Relaxed crystal structures

NbV4B6 (Cmmm), relaxed in r2SCAN:
{"group": "Cmmm", "cell": {"a": 3.007, "b": 21.382, "c": 3.108}, "sites": [["Nb", "2a", 0, 0, 0], ["V", "4i", 0, 0.3813, 0], ["V", "4j", 0, 0.1957, 0.5], ["B", "4i", 0, 0.2736, 0], ["B", "4j", 0, 0.0884, 0.5], ["B", "4j", 0, 0.456, 0.5]]}

SrB5C (P4mm), relaxed in r2SCAN:
{"group": "P4mm", "cell": {"a": 4.174, "c": 3.946}, "sites": [["Sr", "1a", 0, 0, 0], ["C", "1b", 0.5, 0.5, 0.2222], ["B", "1b", 0.5, 0.5, 0.8253], ["B", "4f", 0.2003, 0.5, 0.5092]]}

LaYB4C4 (P4/mbm), relaxed in r2SCAN:
{"group": "P4/mbm", "cell": {"a": 5.359, "c": 7.595}, "sites": [["Y", "2a", 0, 0, 0], ["La", "2b", 0, 0, 0.5], ["B", "8k", 0.3629, 0.8629, 0.2331], ["C", "8k", 0.1616, 0.6616, 0.2326]]}

Sr2La3B24H4 (I4/mmm), relaxed in r2SCAN:
{"group": "I4/mmm", "cell": {"a": 4.162, "c": 39.767}, "sites": [["La", "2b", 0, 0, 0.5], ["La", "4e", 0, 0, 0.3968], ["Sr", "4e", 0, 0, 0.2864], ["B", "4e", 0, 0, 0.0209], ["B", "4e", 0, 0, 0.0836], ["B", "4e", 0, 0, 0.1255], ["B", "4e", 0, 0, 0.1865], ["B", "16n", 0, 0.2999, 0.0522], ["B", "16n", 0, 0.2997, 0.1566], ["H", "4e", 0, 0, 0.2166], ["H", "4d", 0, 0.5, 0.25]]}

La3B15H2 (I4/mmm), relaxed in r2SCAN:
{"group": "I4/mmm", "cell": {"a": 4.154, "c": 47.441}, "sites": [["La", "4e", 0, 0, 0.4567], ["La", "4e", 0, 0, 0.3681], ["La", "4e", 0, 0, 0.2839], ["B", "4e", 0, 0, 0.0263], ["B", "4e", 0, 0, 0.0613], ["B", "4e", 0, 0, 0.1138], ["B", "4e", 0, 0, 0.1487], ["B", "4e", 0, 0, 0.2004], ["B", "8i", 0.3001, 0, 0], ["B", "16n", 0, 0.2998, 0.0875], ["B", "16n", 0, 0.3017, 0.175], ["H", "4e", 0, 0, 0.2257], ["H", "4d", 0, 0.5, 0.25]]}

SrLa2B15H2 (I4/mmm), relaxed in r2SCAN:
{"group": "I4/mmm", "cell": {"a": 4.16, "c": 48.086}, "sites": [["La", "4e", 0, 0, 0.4566], ["La", "4e", 0, 0, 0.3714], ["Sr", "4e", 0, 0, 0.2801], ["B", "4e", 0, 0, 0.0259], ["B", "4e", 0, 0, 0.0604], ["B", "4e", 0, 0, 0.1123], ["B", "4e", 0, 0, 0.147], ["B", "4e", 0, 0, 0.1974], ["B", "8i", 0.2998, 0, 0], ["B", "16n", 0, 0.2999, 0.0863], ["B", "16n", 0, 0.2998, 0.1727], ["H", "4e", 0, 0, 0.2223], ["H", "4d", 0, 0.5, 0.25]]}

SrY2B15H2 (I4/mmm), relaxed in r2SCAN:
{"group": "I4/mmm", "cell": {"a": 4.109, "c": 47.629}, "sites": [["Y", "4e", 0, 0, 0.4567], ["Y", "4e", 0, 0, 0.3719], ["Sr", "4e", 0, 0, 0.2807], ["B", "4e", 0, 0, 0.0258], ["B", "4e", 0, 0, 0.06], ["B", "4e", 0, 0, 0.1116], ["B", "4e", 0, 0, 0.1458], ["B", "4e", 0, 0, 0.1965], ["B", "8i", 0.301, 0, 0], ["B", "16n", 0, 0.301, 0.0858], ["B", "16n", 0, 0.3007, 0.1715], ["H", "4e", 0, 0, 0.2216], ["H", "4d", 0, 0.5, 0.25]]}

SrNd2B15H2 (I4/mmm), relaxed in r2SCAN:
{"group": "I4/mmm", "cell": {"a": 4.14, "c": 47.924}, "sites": [["Nd", "4e", 0, 0, 0.457], ["Nd", "4e", 0, 0, 0.3713], ["Sr", "4e", 0, 0, 0.2804], ["B", "4e", 0, 0, 0.0258], ["B", "4e", 0, 0, 0.0603], ["B", "4e", 0, 0, 0.112], ["B", "4e", 0, 0, 0.1465], ["B", "4e", 0, 0, 0.1971], ["B", "8i", 0.3001, 0, 0], ["B", "16n", 0, 0.3, 0.0861], ["B", "16n", 0, 0.3001, 0.1722], ["H", "4e", 0, 0, 0.222], ["H", "4d", 0, 0.5, 0.25]]}

SrLa2B15H2 (I4/mmm), relaxed in PBEsol:
{"group": "I4/mmm", "cell": {"a": 4.138, "c": 47.644}, "sites": [["La", "4e", 0, 0, 0.4565], ["La", "4e", 0, 0, 0.3709], ["Sr", "4e", 0, 0, 0.2802], ["B", "4e", 0, 0, 0.026], ["B", "4e", 0, 0, 0.0606], ["B", "4e", 0, 0, 0.1127], ["B", "4e", 0, 0, 0.1475], ["B", "4e", 0, 0, 0.1984], ["B", "8i", 0.3002, 0, 0], ["B", "16n", 0, 0.3003, 0.0867], ["B", "16n", 0, 0.3001, 0.1733], ["H", "4e", 0, 0, 0.2238], ["H", "4d", 0, 0.5, 0.25]]}

CaNd2B15H2 (I4/mmm), relaxed in r2SCAN:
{"group": "I4/mmm", "cell": {"a": 4.13, "c": 46.93}, "sites": [["Nd", "4e", 0, 0, 0.456], ["Nd", "4e", 0, 0, 0.3688], ["Ca", "4e", 0, 0, 0.2779], ["B", "4e", 0, 0, 0.0264], ["B", "4e", 0, 0, 0.0616], ["B", "4e", 0, 0, 0.1144], ["B", "4e", 0, 0, 0.1497], ["B", "4e", 0, 0, 0.2013], ["B", "8i", 0.3002, 0, 0], ["B", "16n", 0, 0.3002, 0.088], ["B", "16n", 0, 0.3003, 0.176], ["H", "4e", 0, 0, 0.2264], ["H", "4d", 0, 0.5, 0.25]]}

SrNd2B15H2 (I4/mmm), relaxed in r2SCAN:
{"group": "I4/mmm", "cell": {"a": 4.146, "c": 47.091}, "sites": [["Nd", "4e", 0, 0, 0.457], ["Sr", "4e", 0, 0, 0.3681], ["Nd", "4e", 0, 0, 0.283], ["B", "4e", 0, 0, 0.0264], ["B", "4e", 0, 0, 0.0614], ["B", "4e", 0, 0, 0.1141], ["B", "4e", 0, 0, 0.15], ["B", "4e", 0, 0, 0.202], ["B", "8i", 0.3, 0, 0], ["B", "16n", 0, 0.299, 0.0876], ["B", "16n", 0, 0.3008, 0.1764], ["H", "4e", 0, 0, 0.2272], ["H", "4d", 0, 0.5, 0.25]]}

SrNd2B15H2 (P4/mmm), relaxed in r2SCAN:
{"group": "P4/mmm", "cell": {"a": 4.141, "c": 47.901}, "sites": [["Nd", "2h", 0.5, 0.5, 0.043], ["Nd", "2h", 0.5, 0.5, 0.1291], ["Nd", "2h", 0.5, 0.5, 0.2161], ["Nd", "2h", 0.5, 0.5, 0.3011], ["Sr", "2h", 0.5, 0.5, 0.3921], ["Sr", "2g", 0, 0, 0.4526], ["B", "2g", 0, 0, 0.0259], ["B", "2g", 0, 0, 0.0603], ["B", "2g", 0, 0, 0.112], ["B", "2g", 0, 0, 0.1465], ["B", "2g", 0, 0, 0.1982], ["B", "2g", 0, 0, 0.2327], ["B", "2g", 0, 0, 0.2845], ["B", "2g", 0, 0, 0.319], ["B", "2g", 0, 0, 0.3695], ["B", "4l", 0.3001, 0, 0], ["B", "8s", 0.3002, 0, 0.0862], ["B", "8s", 0.3001, 0, 0.1724], ["B", "8s", 0.3002, 0, 0.2586], ["B", "8s", 0.3001, 0, 0.3447], ["B", "2h", 0.5, 0.5, 0.4753], ["B", "4o", 0.2002, 0.5, 0.5], ["H", "2g", 0, 0, 0.3945], ["H", "2h", 0.5, 0.5, 0.4503], ["H", "4i", 0, 0.5, 0.4224]]}
